Relaxed structures from a DFT study of these cases:
- F in place of one Si atom in the top plane of the Co/Si-terminated CoSi2(110) surface
- F in place of one Si atom 1.9 Å below the Co/Si-terminated CoSi2(110) surface
- F in place of one Si atom 3.8 Å below the Co/Si-terminated CoSi2(110) surface

They can include metastable forms, forms that only their symmetry keeps from distorting, and reference structures, such as a clean host or a free molecule. Many lattices were held, and may come from another functional. Learned potentials proposed many of the starting structures, and made any amorphous part.

A slab (24 Co, 1 F and 47 Si atoms), relaxed in rev-vdW-DF2 with the first 24 atoms held:
72
Lattice="9.2596 0 0 -3.0865 8.73 0 0 0 23" pbc="T T F"
Si 0.772 1.091 5.5
Co 3.086 1.091 5.5
Si 5.401 1.091 5.5
Co 0 3.274 5.5
Si 2.315 3.274 5.5
Si 6.945 3.274 5.5
Si -0.772 5.456 5.5
Si 3.858 5.456 5.5
Co 6.173 5.456 5.5
Si 0.772 7.639 5.5
Co 3.086 7.639 5.5
Si 5.402 7.639 5.5
Co 0 0 7.39
Si 2.315 0 7.39
Si 6.945 0 7.39
Si -0.772 2.183 7.39
Si 3.858 2.183 7.39
Co 6.173 2.183 7.39
Si 0.772 4.365 7.39
Co 3.087 4.365 7.39
Si 5.401 4.365 7.39
Si -2.315 6.548 7.39
Co 0 6.548 7.39
Si 2.315 6.548 7.39
Si 0.773 1.095 9.284
Co 3.094 1.085 9.28
Si 5.409 1.094 9.29
Co -0.004 3.268 9.3
Si 2.31 3.264 9.276
Si 6.948 3.277 9.284
Si -0.779 5.449 9.276
Si 3.85 5.452 9.289
Co 6.164 5.461 9.28
Si 0.77 7.63 9.288
Co 3.087 7.64 9.282
Si 5.402 7.647 9.29
Co 0.001 0.02 11.181
Si 6.949 0.006 11.171
Si -0.758 2.202 11.231
Si 3.862 2.182 11.175
Co 6.191 2.19 11.18
Co 3.071 4.346 11.17
Si 0.769 4.361 11.191
Si 5.386 4.351 11.153
Co -0.013 6.526 11.17
Si 2.304 6.533 11.152
Si -2.317 6.551 11.175
Si -0.78 8.711 11.154
Co 3.095 1.047 13.01
Co 6.128 5.45 13.01
Co 3.068 7.613 13.029
Si 0.772 1.088 13.124
Si 5.403 1.072 13.063
Co 0.014 3.294 13.108
Si 2.303 3.255 13.114
Si 6.942 3.273 13.123
Si -0.784 5.438 13.114
Si 3.826 5.429 13.078
Si 0.757 7.6 13.077
Si 5.383 7.635 13.064
Si 3.833 2.144 14.901
Co 6.116 2.134 14.92
Si 8.475 2.165 14.944
Si 5.357 4.333 14.896
Co 3.096 4.356 14.936
Si 2.285 6.506 14.908
Si 6.918 6.512 14.898
Co -0.012 6.554 14.936
Si -0.786 8.679 14.898
Si 3.848 8.715 14.923
Co 6.146 8.66 14.922
F -0.322 2.818 16.377

A slab (24 Co, 1 F and 47 Si atoms), relaxed in rev-vdW-DF2 with the first 24 atoms held:
72
Lattice="9.2596 0 0 -3.0865 8.73 0 0 0 23" pbc="T T F"
Si 0.772 1.091 5.5
Co 3.086 1.091 5.5
Si 5.401 1.091 5.5
Co 0 3.274 5.5
Si 2.315 3.274 5.5
Si 6.945 3.274 5.5
Si -0.772 5.456 5.5
Si 3.858 5.456 5.5
Co 6.173 5.456 5.5
Si 0.772 7.639 5.5
Co 3.086 7.639 5.5
Si 5.402 7.639 5.5
Co 0 0 7.39
Si 2.315 0 7.39
Si 6.945 0 7.39
Si -0.772 2.183 7.39
Si 3.858 2.183 7.39
Co 6.173 2.183 7.39
Si 0.772 4.365 7.39
Co 3.087 4.365 7.39
Si 5.401 4.365 7.39
Si -2.315 6.548 7.39
Co 0 6.548 7.39
Si 2.315 6.548 7.39
Si 0.774 1.092 9.281
Co 3.091 1.085 9.278
Si 5.405 1.099 9.289
Co 0.001 3.264 9.296
Si 2.315 3.266 9.277
Si 6.951 3.281 9.283
Si -0.782 5.442 9.273
Si 3.853 5.46 9.281
Co 6.166 5.462 9.304
Si 0.762 7.631 9.285
Co 3.078 7.645 9.271
Si 5.393 7.64 9.283
Si 2.295 6.534 11.133
Si -0.789 8.696 11.141
Si 6.945 0.023 11.153
Co 9.249 0.005 11.168
Si -0.755 2.205 11.224
Si 3.866 2.192 11.166
Co 6.188 2.212 11.183
Si 0.775 4.359 11.185
Co 3.088 4.36 11.165
Si 5.402 4.383 11.204
Co -0.027 6.511 11.165
Si 6.929 6.534 11.227
Co 3.082 1.052 12.979
Si 0.777 7.628 13.034
Co 3.071 7.625 12.979
Si 0.784 1.093 13.069
Si 5.395 1.08 13.07
Si 2.31 3.246 13.078
Co 0.022 3.313 13.113
Si 6.942 3.273 13.107
Si -0.774 5.449 13.135
Si 3.815 5.454 13.074
Si 5.373 7.657 13.083
Co 6.139 5.466 13.157
Si 5.245 4.228 14.824
Co 0.008 0.025 14.895
Si 3.797 2.109 14.921
Co 6.115 2.135 14.939
Si 8.406 2.139 14.852
Co 3.035 4.35 14.907
Si -2.249 6.616 14.943
Co 0.113 6.598 14.871
Si -0.754 8.696 14.93
Si 3.853 8.682 14.921
Si 2.403 6.564 14.953
F 6.911 5.968 16.468

A slab (24 Co, 1 F and 47 Si atoms), relaxed in rev-vdW-DF2 with the first 24 atoms held:
72
Lattice="9.2596 0 0 -3.0865 8.73 0 0 0 23" pbc="T T F"
Si 0.772 1.091 5.5
Co 3.086 1.091 5.5
Si 5.401 1.091 5.5
Co 0 3.274 5.5
Si 2.315 3.274 5.5
Si 6.945 3.274 5.5
Si -0.772 5.456 5.5
Si 3.858 5.456 5.5
Co 6.173 5.456 5.5
Si 0.772 7.639 5.5
Co 3.086 7.639 5.5
Si 5.402 7.639 5.5
Co 0 0 7.39
Si 2.315 0 7.39
Si 6.945 0 7.39
Si -0.772 2.183 7.39
Si 3.858 2.183 7.39
Co 6.173 2.183 7.39
Si 0.772 4.365 7.39
Co 3.087 4.365 7.39
Si 5.401 4.365 7.39
Si -2.315 6.548 7.39
Co 0 6.548 7.39
Si 2.315 6.548 7.39
Si 0.778 1.1 9.269
Co 3.086 1.09 9.275
Si 5.392 1.085 9.281
Co -0.001 3.273 9.275
Si 2.318 3.278 9.286
Si 6.942 3.26 9.303
Si -0.774 5.446 9.281
Si 3.86 5.459 9.287
Co 6.176 5.453 9.293
Si 0.76 7.631 9.303
Co 3.083 7.64 9.293
Si 5.392 7.626 9.278
Si 8.442 2.149 11.142
Si -0.788 8.676 11.142
Co 6.152 8.7 11.11
Si 6.927 0.009 11.188
Si 3.817 2.166 11.186
Co 6.114 2.178 11.183
Si 0.77 4.32 11.186
Co 3.099 4.382 11.179
Si 5.407 4.366 11.182
Si -2.3 6.534 11.188
Co 0.016 6.49 11.183
Si 2.315 6.553 11.182
Co 2.99 1.065 13.034
Co 0.008 3.174 13.034
Si 5.412 7.652 13.049
Si 5.298 1.096 13.09
Si 6.927 3.219 13.102
Si 2.374 3.357 13.104
Si -0.732 5.36 13.09
Co 6.195 5.439 13.084
Si 3.866 5.467 13.107
Si 0.726 7.603 13.102
Co 3.063 7.653 13.085
F 0.921 1.303 13.429
Co 0.054 0.076 14.821
Si 7.038 0.073 14.869
Si 5.373 4.363 14.907
Si 2.322 6.517 14.906
Si -2.278 6.659 14.87
Si 3.737 2.12 14.953
Co 6.047 2.188 14.971
Si 0.754 4.23 14.954
Co 3.086 4.363 15.019
Co 0.047 6.43 14.971
Si 8.318 2.274 15.086
Si -0.628 8.6 15.086

A slab (24 Co, 1 F and 47 Si atoms), relaxed in rev-vdW-DF2 with the first 24 atoms held:
72
Lattice="9.2596 0 0 -3.0865 8.73 0 0 0 23" pbc="T T F"
Si 0.772 1.091 5.5
Co 3.086 1.091 5.5
Si 5.401 1.091 5.5
Co 0 3.274 5.5
Si 2.315 3.274 5.5
Si 6.945 3.274 5.5
Si -0.772 5.456 5.5
Si 3.858 5.456 5.5
Co 6.173 5.456 5.5
Si 0.772 7.639 5.5
Co 3.086 7.639 5.5
Si 5.402 7.639 5.5
Co 0 0 7.39
Si 2.315 0 7.39
Si 6.945 0 7.39
Si -0.772 2.183 7.39
Si 3.858 2.183 7.39
Co 6.173 2.183 7.39
Si 0.772 4.365 7.39
Co 3.087 4.365 7.39
Si 5.401 4.365 7.39
Si -2.315 6.548 7.39
Co 0 6.548 7.39
Si 2.315 6.548 7.39
Si 0.771 1.09 9.276
Co 3.083 1.079 9.281
Si 5.396 1.083 9.276
Co -0.01 3.267 9.281
Si 2.312 3.27 9.278
Si 6.917 3.278 9.289
Si -0.777 5.448 9.276
Si 3.861 5.46 9.288
Co 6.177 5.476 9.293
Si 0.785 7.614 9.289
Co 3.104 7.648 9.293
Si 5.42 7.665 9.328
Si 8.365 2.212 11.113
Si -0.703 8.625 11.113
Co 0.023 0.032 11.187
Si 6.956 0.01 11.192
Si 3.811 2.165 11.178
Co 6.089 2.179 11.184
Si 0.771 4.315 11.177
Co 3.079 4.355 11.181
Si 5.384 4.37 11.158
Co 0.025 6.467 11.184
Si 2.326 6.533 11.158
Si -2.309 6.562 11.192
F 0.95 1.344 12.637
Co 6.185 5.428 13.023
Co 3.056 7.641 13.023
Co 2.992 1.072 13.072
Si 5.317 1.068 13.092
Co 0.013 3.179 13.071
Si 6.905 3.223 13.11
Si 2.392 3.384 13.133
Si -0.766 5.369 13.092
Si 3.871 5.475 13.119
Si 0.737 7.584 13.11
Si 5.411 7.652 13.129
Si 8.397 2.004 14.831
Si -0.91 8.584 14.831
Si 3.798 2.19 14.905
Si 0.798 4.31 14.906
Co 6.094 2.14 14.96
Co 3.105 4.392 15.023
Si 5.434 4.367 14.953
Si 6.914 6.441 14.99
Co -0.014 6.458 14.96
Si 2.305 6.579 14.953
Si 3.768 8.666 14.989
Co 6.082 8.602 15.056

A slab (24 Co, 1 F and 47 Si atoms), relaxed in rev-vdW-DF2 with the first 24 atoms held:
72
Lattice="9.2596 0 0 -3.0865 8.73 0 0 0 23" pbc="T T F"
Si 0.772 1.091 5.5
Co 3.086 1.091 5.5
Si 5.401 1.091 5.5
Co 0 3.274 5.5
Si 2.315 3.274 5.5
Si 6.945 3.274 5.5
Si -0.772 5.456 5.5
Si 3.858 5.456 5.5
Co 6.173 5.456 5.5
Si 0.772 7.639 5.5
Co 3.086 7.639 5.5
Si 5.402 7.639 5.5
Co 0 0 7.39
Si 2.315 0 7.39
Si 6.945 0 7.39
Si -0.772 2.183 7.39
Si 3.858 2.183 7.39
Co 6.173 2.183 7.39
Si 0.772 4.365 7.39
Co 3.087 4.365 7.39
Si 5.401 4.365 7.39
Si -2.315 6.548 7.39
Co 0 6.548 7.39
Si 2.315 6.548 7.39
Si 0.774 1.092 9.26
Co 3.078 1.084 9.303
Si 5.381 1.085 9.271
Co -0.01 3.271 9.273
Si 2.316 3.273 9.277
Si 6.925 3.282 9.282
Si -0.762 5.449 9.278
Si 3.865 5.459 9.286
Co 6.179 5.48 9.296
Si 0.777 7.634 9.298
Co 3.104 7.641 9.291
Si 5.43 7.68 9.327
Si 6.934 0.017 11.149
Si 8.397 2.159 11.099
Si -2.277 6.568 11.141
Co 0.055 0.084 11.23
Si 3.802 2.154 11.218
Co 6.1 2.177 11.166
Si 0.786 4.332 11.162
Co 3.095 4.37 11.187
Si 5.404 4.372 11.17
Co 0.03 6.509 11.183
Si 2.33 6.558 11.182
Si -0.755 8.706 11.215
Si 5.383 7.584 12.91
Co 0.102 2.964 12.952
Si 6.987 3.247 13.024
Si -0.689 5.282 13.028
Si 5.308 1.104 13.068
Si 2.337 3.299 13.114
Si 3.871 5.455 13.079
Co 6.229 5.462 13.065
Si 0.763 7.634 13.082
Co 3.105 7.672 13.099
Co 2.912 1.072 13.171
Co 0.33 0.491 13.97
Si 7.297 0.239 14.606
Si -2.263 6.88 14.661
Si 3.921 2.276 14.836
Co 6.21 2.227 14.893
Si 0.775 4.258 14.885
Si 5.385 4.363 14.879
Co -0.029 6.443 14.858
Si 2.245 6.506 14.853
Si -0.755 2.301 14.982
Co 3.106 4.406 14.965
Si -0.755 8.663 15.05
F 2.425 0.422 16.617

A slab (24 Co, 1 F and 47 Si atoms), relaxed in rev-vdW-DF2 with the first 24 atoms held:
72
Lattice="9.2596 0 0 -3.0865 8.73 0 0 0 23" pbc="T T F"
Si 0.772 1.091 5.5
Co 3.086 1.091 5.5
Si 5.401 1.091 5.5
Co 0 3.274 5.5
Si 2.315 3.274 5.5
Si 6.945 3.274 5.5
Si -0.772 5.456 5.5
Si 3.858 5.456 5.5
Co 6.173 5.456 5.5
Si 0.772 7.639 5.5
Co 3.086 7.639 5.5
Si 5.402 7.639 5.5
Co 0 0 7.39
Si 2.315 0 7.39
Si 6.945 0 7.39
Si -0.772 2.183 7.39
Si 3.858 2.183 7.39
Co 6.173 2.183 7.39
Si 0.772 4.365 7.39
Co 3.087 4.365 7.39
Si 5.401 4.365 7.39
Si -2.315 6.548 7.39
Co 0 6.548 7.39
Si 2.315 6.548 7.39
Si -0.755 5.417 9.246
Si 5.36 7.641 9.246
Si 0.774 1.046 9.307
Co 3.093 1.101 9.279
Si 5.401 1.089 9.281
Co 0.003 3.224 9.289
Si 2.313 3.272 9.281
Si 6.939 3.259 9.294
Si 3.846 5.446 9.294
Co 6.165 5.444 9.273
Si 0.728 7.626 9.307
Co 3.039 7.625 9.289
Si 2.336 0.03 11.187
Co 6.188 2.141 11.184
Si 8.506 2.094 11.179
Si 3.852 2.173 11.19
Si 5.343 4.283 11.158
Si 0.737 4.362 11.163
Co 3.042 4.365 11.184
Co -0.065 6.535 11.195
Si 2.225 6.535 11.179
F 6.893 6.473 11.159
Si 3.867 8.696 11.163
Co 6.183 8.665 11.195
Co 0.007 3.237 13.02
Co 6.179 5.465 12.967
Co 3.05 7.633 13.019
Si 0.768 1.047 13.119
Co 3.092 1.098 13.077
Si 5.414 1.099 13.119
Si 2.318 3.288 13.119
Si 6.95 3.268 13.084
Si 3.851 5.46 13.084
Si 0.731 7.621 13.119
Si -0.725 5.433 13.172
Si 5.364 7.675 13.172
Si 3.878 2.212 14.924
Si 0.771 4.329 14.947
Si 5.442 4.423 14.862
Si 6.942 6.544 14.886
Si 3.824 8.717 14.947
Co -0.002 0.015 15.017
Si 2.323 0.011 14.966
Si -0.748 2.212 14.955
Co 6.189 2.214 14.97
Co 3.111 4.391 14.97
Co 0.014 6.551 15.017
Si 2.334 6.58 14.955

A slab (24 Co, 1 F and 47 Si atoms), relaxed in rev-vdW-DF2 with the first 24 atoms held:
72
Lattice="9.2596 0 0 -3.0865 8.73 0 0 0 23" pbc="T T F"
Si 0.772 1.091 5.5
Co 3.086 1.091 5.5
Si 5.401 1.091 5.5
Co 0 3.274 5.5
Si 2.315 3.274 5.5
Si 6.945 3.274 5.5
Si -0.772 5.456 5.5
Si 3.858 5.456 5.5
Co 6.173 5.456 5.5
Si 0.772 7.639 5.5
Co 3.086 7.639 5.5
Si 5.402 7.639 5.5
Co 0 0 7.39
Si 2.315 0 7.39
Si 6.945 0 7.39
Si -0.772 2.183 7.39
Si 3.858 2.183 7.39
Co 6.173 2.183 7.39
Si 0.772 4.365 7.39
Co 3.087 4.365 7.39
Si 5.401 4.365 7.39
Si -2.315 6.548 7.39
Co 0 6.548 7.39
Si 2.315 6.548 7.39
Si 0.739 1.075 9.298
Co 3.062 1.057 9.294
Si 5.389 1.108 9.287
Co 0.021 3.242 9.287
Si 2.335 3.268 9.287
Si 6.949 3.269 9.29
Si -0.776 5.411 9.258
Si 3.852 5.459 9.29
Co 6.169 5.451 9.265
Si 0.767 7.602 9.298
Co 3.049 7.648 9.287
Si 5.36 7.619 9.258
Si 6.889 0.024 11.166
Co 9.126 0 11.206
Si 2.396 0.116 11.179
Si 3.891 2.228 11.18
Co 6.172 2.207 11.187
Si 8.479 2.154 11.181
Si 0.814 4.321 11.166
Co 3.11 4.372 11.187
Si 5.438 4.417 11.19
Co 0.044 6.421 11.207
Si 2.291 6.529 11.181
F -1.733 7.37 11.21
Co 3.068 1.065 13.022
Co 0.018 3.26 13.027
Co 3.067 7.651 13.027
Si 0.749 1.085 13.135
Si 5.395 1.112 13.116
Si 2.336 3.275 13.116
Si 6.959 3.264 13.099
Si 3.844 5.466 13.099
Co 6.181 5.467 13.103
Si 0.773 7.616 13.135
Si -0.728 5.431 13.189
Si 5.363 7.671 13.188
Si 5.374 4.326 14.855
Si -2.246 6.645 14.853
Co 0.018 0.048 15.031
Si 2.365 0.071 15.028
Si 3.834 2.148 14.966
Si -0.757 2.237 14.972
Co 6.18 2.188 14.973
Si 0.756 4.348 14.963
Co 3.09 4.373 14.974
Co 0.04 6.58 15.032
Si 2.362 6.578 14.971
Si 3.847 8.71 14.962
